Relaxed structures: Fd-3m ZnAl2O4(110) on Fm-3m NaI(110)

2 cells of ZnAl2O4(110) on 3 of NaI(110), with [001] along [1-1-2]; the film is strained by −3.0% and −3.0% in the plane and +2.2% along its normal. The learned potential PET-MAD placed the film on the substrate, for up to three pairs of terminations. DFT then relaxed up to 6 Å on each side of the interface, with the rest of the substrate held and the rest of the film rigid, and the same atoms of each slab alone.

The interface (56 Al, 24 I, 24 Na, 112 O and 28 Zn atoms), relaxed in r2SCAN+rVV10:
244
Lattice="4.512 6.3809 0 -9.0239 6.3809 0 0 0 51.84" pbc="T T F"
I -6.766 6.383 6.632
I -2.254 6.383 6.632
I 2.258 6.383 6.632
Na -2.259 3.196 6.891
Na 2.253 3.196 6.891
Na -2.259 9.577 6.891
Na -9.019 6.384 8.823
Na -4.507 6.384 8.823
Na 0.005 6.384 8.823
I -4.513 3.192 8.954
I -0.001 3.192 8.954
I -4.513 9.573 8.954
Na -2.256 3.19 11.175
Na 2.256 3.19 11.175
I -6.768 6.381 11.175
I -2.256 6.381 11.175
I 2.256 6.381 11.175
Na -2.256 9.571 11.175
Na 0 0 13.431
I -4.512 3.19 13.431
I 0 3.19 13.431
Na -4.512 6.381 13.431
Na 0 6.381 13.431
I -4.512 9.571 13.431
Na -2.256 3.19 15.686
Na 2.256 3.19 15.686
I -6.768 6.381 15.686
I -2.256 6.381 15.686
I 2.256 6.381 15.686
Na -2.256 9.571 15.686
I 0.028 3.187 17.87
Na -8.933 6.405 17.939
Na -4.54 6.396 17.945
Na -0.07 6.385 17.9
I -4.519 9.596 17.949
I -0.044 9.594 18.017
I 2.251 6.395 19.991
Na -2.218 3.274 20.113
I -2.357 6.48 20.145
Na -6.698 9.555 20.249
Na -2.42 9.592 20.301
I -6.622 6.333 20.377
Na -0.07 6.155 21.982
Na -0.086 0.26 22.055
I -0.012 3.264 22.169
I -4.526 9.715 22.749
I 0.674 8.803 23.205
Na -6.042 6.826 23.901
O -0.461 0.469 24.184
O -6.082 4.496 24.571
O 1.847 4.3 24.722
O -2.712 7.525 24.718
Al 2.976 5.685 24.786
Al -1.79 9.109 24.778
Zn -0.016 1.708 25.612
Zn -4.555 4.899 25.802
Zn -3.161 11.382 25.825
O -7.13 8.167 25.903
Zn 1.186 8.231 25.896
O -0.525 3.498 25.995
Al 0.654 4.812 26.037
O -2.671 4.998 25.971
O 1.796 6.42 25.96
Al -1.825 6.566 26.028
O -5.059 6.733 25.985
O -0.728 8.214 26.011
Al -3.885 8.014 26.148
Al -6.29 9.723 26.069
O -5.122 11.241 26.071
O -2.884 9.513 26.191
O -0.556 5.73 27.045
O -5.141 8.857 27.19
Al -1.682 4.133 27.262
O 1.808 4.282 27.329
Al -6.222 7.324 27.301
O -2.697 7.4 27.377
O -0.572 0.906 27.535
O -2.744 2.635 27.536
O -7.257 5.82 27.54
Al 2.898 5.778 27.478
Al -1.666 8.951 27.513
O -5.108 4.087 27.573
Al -1.636 1.794 28.825
Al -3.901 3.384 28.841
O -0.714 3.417 28.83
O -2.681 4.794 28.829
Al -6.167 4.98 28.846
Zn -0.015 6.481 28.812
Al -8.416 6.577 28.831
O -5.238 6.592 28.843
O -7.213 7.993 28.835
Zn -4.522 9.692 28.837
Zn 1.164 3.377 28.915
O 1.896 6.555 28.859
O -0.585 8.303 28.883
O -2.62 9.74 28.908
O -5.1 11.506 28.887
Zn -3.366 6.535 28.953
O -0.579 0.906 30.125
O -2.721 2.665 30.126
O -5.091 4.096 30.125
O -7.233 5.855 30.126
Al -1.65 4.178 30.308
Al 2.862 5.774 30.308
Al -6.162 7.369 30.308
Al -1.649 8.964 30.308
O 1.791 4.26 30.49
O -0.579 5.692 30.49
O -2.721 7.45 30.49
O -5.091 8.882 30.49
Zn -0.002 1.732 31.764
O -0.594 3.539 31.764
Zn -4.514 4.922 31.764
O -2.613 4.958 31.764
Al 0.607 4.977 31.764
O 1.808 6.414 31.764
Al -1.651 6.571 31.764
O -5.106 6.73 31.764
O -7.125 8.148 31.764
Al -3.906 8.167 31.764
O -0.687 8.183 31.764
Zn 1.212 8.221 31.764
O -2.704 9.604 31.764
Al -6.163 9.761 31.764
O -5.199 11.373 31.764
Zn -3.3 11.412 31.764
O 1.791 4.26 33.038
O -0.579 5.691 33.037
O -2.721 7.45 33.038
O -5.091 8.882 33.037
Al -1.649 4.178 33.22
Al 2.862 5.773 33.221
Al -6.162 7.369 33.22
Al -1.65 8.964 33.221
O -0.579 0.906 33.403
O -2.721 2.665 33.403
O -5.091 4.097 33.403
O -7.233 5.855 33.403
Al -1.651 1.785 34.676
Al -3.905 3.381 34.676
O -0.687 3.397 34.676
Zn 1.212 3.435 34.676
O -2.704 4.819 34.677
Al -6.163 4.975 34.676
Zn -0.002 6.517 34.676
Al -8.418 6.572 34.676
O -5.199 6.588 34.676
Zn -3.3 6.626 34.676
O 1.899 6.553 34.676
O -7.215 8.009 34.677
O -0.594 8.325 34.676
Zn -4.514 9.708 34.676
O -2.613 9.743 34.676
O -5.106 11.515 34.676
O -0.579 0.906 35.949
O -5.091 4.096 35.949
O -2.721 2.665 35.95
O -7.233 5.855 35.95
Al -1.65 4.178 36.133
Al 2.862 5.774 36.132
Al -6.162 7.369 36.133
Al -1.649 8.964 36.132
O 1.791 4.26 36.315
O -0.579 5.692 36.315
O -2.721 7.45 36.315
O -5.091 8.882 36.315
Zn -0.002 1.732 37.588
O -0.594 3.539 37.588
Zn -4.514 4.922 37.588
O -2.613 4.958 37.589
Al 0.607 4.977 37.588
O 1.808 6.414 37.589
Al -1.651 6.571 37.588
O -5.106 6.73 37.588
O -7.125 8.148 37.589
Al -3.906 8.167 37.588
O -0.687 8.183 37.588
Zn 1.212 8.221 37.589
O -2.704 9.604 37.589
Al -6.163 9.761 37.588
O -5.199 11.373 37.588
Zn -3.3 11.412 37.589
O 1.791 4.26 38.862
O -0.579 5.691 38.861
O -2.721 7.45 38.862
O -5.091 8.882 38.861
Al -1.649 4.178 39.044
Al 2.862 5.773 39.045
Al -6.162 7.369 39.044
Al -1.65 8.964 39.045
O -0.579 0.906 39.227
O -2.721 2.665 39.227
O -5.091 4.097 39.227
O -7.233 5.855 39.227
Zn 1.163 3.372 40.44
Zn -3.349 6.562 40.44
Al -1.629 1.793 40.509
Al -3.906 3.405 40.511
O -0.711 3.414 40.502
O -2.682 4.81 40.502
Al -6.141 4.983 40.509
Zn -0.021 6.483 40.518
Al -8.418 6.595 40.511
O -5.223 6.604 40.502
O 1.886 6.557 40.477
O -7.194 8 40.502
O -0.586 8.306 40.477
Zn -4.534 9.674 40.518
O -2.626 9.748 40.477
O -5.098 11.496 40.477
O -0.589 0.892 41.801
O -2.73 2.649 41.77
O -5.101 4.082 41.801
O -7.242 5.84 41.77
Al 2.872 5.788 41.861
Al -1.64 8.978 41.861
O 1.811 4.287 42.013
O -2.701 7.477 42.013
Al -1.678 4.137 42.069
Al -6.19 7.327 42.069
O -0.571 5.703 42.245
O -5.083 8.894 42.245
O -0.538 3.488 43.345
Al 0.626 4.799 43.296
O -2.67 4.996 43.343
Al -1.823 6.529 43.294
O -5.05 6.679 43.345
Al -3.887 7.989 43.296
O -7.182 8.187 43.343
Zn 1.181 8.183 43.293
Al -6.335 9.72 43.294
Zn -3.332 11.374 43.293
O 1.708 6.388 43.372
O -0.686 8.078 43.367
O -2.804 9.579 43.372
O -5.197 11.268 43.367
Zn -0.006 1.716 43.855
Zn -4.518 4.907 43.855
Al 2.855 5.758 44.616
Al -1.657 8.948 44.616
O 1.813 4.287 44.654
O -2.699 7.478 44.654
O -0.749 0.648 45.222
O -5.261 3.839 45.222

The strained slab of Fd-3m ZnAl2O4(110) alone (56 Al, 112 O and 28 Zn atoms), relaxed in r2SCAN+rVV10:
196
Lattice="4.512 6.3809 0 -9.0239 6.3809 0 0 0 34.56" pbc="T T F"
O -0.708 0.648 6.728
O -6.035 4.347 7.087
O 1.861 4.291 7.296
Al 2.935 5.739 7.35
O -2.821 7.56 7.325
Al -1.88 9.081 7.441
Zn 0.001 1.722 8.102
Zn -4.591 4.924 8.295
O -0.696 8.153 8.416
Zn -3.086 11.437 8.393
O -0.534 3.505 8.596
Al 0.653 4.796 8.632
O -2.699 4.987 8.553
O 1.763 6.378 8.583
Al -1.855 6.544 8.584
O -7.183 8.212 8.611
O -5.091 11.255 8.581
O -5.084 6.701 8.693
Zn 1.141 8.117 8.73
Al -6.295 9.73 8.666
Al -3.931 7.99 8.789
O -2.904 9.528 8.838
O -0.573 5.741 9.633
O -5.147 8.877 9.809
Al -1.681 4.147 9.86
O 1.825 4.297 9.93
Al -6.255 7.338 9.924
O -2.66 7.405 9.962
Al 2.912 5.781 10.078
Al -1.697 8.971 10.147
O -0.585 0.907 10.156
O -2.734 2.658 10.185
O -5.114 4.065 10.162
O -7.268 5.812 10.159
Al -1.622 1.795 11.45
O -0.711 3.43 11.445
O -2.684 4.805 11.44
Zn -0.023 6.462 11.424
Al -8.423 6.578 11.442
Al -3.906 3.4 11.462
Zn 1.171 3.383 11.509
Al -6.167 4.988 11.452
Zn -3.366 6.549 11.549
O -5.238 6.594 11.475
O 1.887 6.558 11.467
O -7.22 7.993 11.47
O -0.585 8.298 11.471
Zn -4.532 9.696 11.458
O -2.628 9.74 11.536
O -5.106 11.505 11.495
O -0.583 0.905 12.739
O -2.725 2.664 12.74
O -5.095 4.095 12.739
O -7.237 5.854 12.74
Al -1.654 4.177 12.923
Al 2.858 5.773 12.922
Al -6.166 7.368 12.923
Al -1.654 8.963 12.922
O 1.786 4.259 13.105
O -0.583 5.691 13.105
O -2.726 7.45 13.105
O -5.095 8.882 13.105
Zn -0.006 1.731 14.378
O -0.598 3.538 14.378
Zn -4.518 4.921 14.378
O -2.617 4.957 14.379
Al 0.602 4.976 14.378
O 1.804 6.413 14.379
Al -1.655 6.57 14.378
O -5.11 6.729 14.378
O -7.129 8.147 14.379
Al -3.91 8.166 14.378
O -0.691 8.182 14.378
Zn 1.208 8.22 14.378
O -2.708 9.604 14.379
Al -6.167 9.76 14.378
O -5.203 11.372 14.378
Zn -3.304 11.411 14.378
O 1.787 4.259 15.652
O -0.583 5.691 15.651
O -2.725 7.45 15.652
O -5.095 8.881 15.651
Al -1.654 4.178 15.834
Al 2.858 5.772 15.835
Al -6.166 7.368 15.834
Al -1.654 8.963 15.835
O -0.583 0.906 16.017
O -2.725 2.664 16.017
O -5.095 4.096 16.017
O -7.238 5.854 16.017
Al -1.655 1.784 17.29
Al -3.91 3.381 17.291
O -0.691 3.396 17.29
Zn 1.208 3.435 17.291
O -2.708 4.818 17.291
Al -6.167 4.975 17.29
Zn -0.006 6.516 17.29
Al -8.422 6.571 17.291
O -5.203 6.587 17.29
Zn -3.304 6.625 17.291
O 1.895 6.552 17.291
O -7.22 8.008 17.291
O -0.598 8.324 17.29
Zn -4.518 9.707 17.29
O -2.617 9.742 17.291
O -5.11 11.514 17.29
O -0.583 0.905 18.564
O -2.725 2.664 18.564
O -5.095 4.095 18.564
O -7.237 5.854 18.564
Al -1.654 4.177 18.747
Al 2.858 5.773 18.746
Al -6.166 7.368 18.747
Al -1.654 8.963 18.746
O 1.786 4.259 18.929
O -0.583 5.691 18.929
O -2.726 7.45 18.929
O -5.095 8.882 18.929
Zn -0.006 1.731 20.202
O -0.598 3.538 20.202
Zn -4.518 4.921 20.202
O -2.617 4.957 20.203
Al 0.602 4.976 20.203
O 1.804 6.413 20.203
Al -1.655 6.57 20.202
O -5.11 6.729 20.202
O -7.129 8.147 20.203
Al -3.91 8.166 20.203
O -0.691 8.182 20.202
Zn 1.208 8.22 20.203
O -2.708 9.604 20.203
Al -6.167 9.76 20.202
O -5.203 11.372 20.202
Zn -3.304 11.411 20.203
O 1.787 4.259 21.476
O -0.583 5.691 21.476
O -2.725 7.45 21.476
O -5.095 8.881 21.476
Al -1.654 4.178 21.658
Al 2.858 5.772 21.659
Al -6.166 7.368 21.658
Al -1.654 8.963 21.659
O -0.583 0.906 21.841
O -2.725 2.664 21.841
O -5.095 4.096 21.841
O -7.238 5.854 21.841
Al -1.633 1.792 23.124
Al -3.91 3.404 23.125
O -0.715 3.413 23.116
Zn 1.159 3.371 23.054
O -2.686 4.809 23.116
Al -6.145 4.982 23.124
Zn -0.026 6.483 23.132
Al -8.422 6.594 23.125
O -5.228 6.603 23.116
Zn -3.353 6.561 23.054
O 1.882 6.557 23.091
O -7.198 7.999 23.116
O -0.59 8.305 23.091
Zn -4.538 9.673 23.132
O -2.63 9.747 23.091
O -5.102 11.495 23.091
O -0.593 0.891 24.416
O -2.734 2.648 24.385
O -5.105 4.082 24.416
O -7.246 5.839 24.385
Al 2.868 5.787 24.475
Al -1.644 8.978 24.475
O 1.807 4.286 24.627
O -2.705 7.476 24.627
Al -1.682 4.136 24.683
Al -6.194 7.326 24.683
O -0.575 5.703 24.859
O -5.087 8.893 24.859
Al 0.621 4.798 25.91
Al -1.827 6.528 25.908
Al -3.891 7.989 25.91
Zn 1.176 8.182 25.907
Al -6.339 9.719 25.908
Zn -3.336 11.373 25.907
O -0.542 3.487 25.959
O -2.674 4.996 25.957
O 1.704 6.388 25.986
O -5.054 6.678 25.959
O -0.69 8.077 25.982
O -7.186 8.186 25.957
O -2.808 9.578 25.986
O -5.202 11.268 25.982
Zn -0.01 1.716 26.47
Zn -4.522 4.906 26.47
Al 2.851 5.757 27.23
Al -1.661 8.947 27.23
O 1.809 4.287 27.269
O -2.703 7.477 27.269
O -0.753 0.647 27.837
O -5.265 3.838 27.837
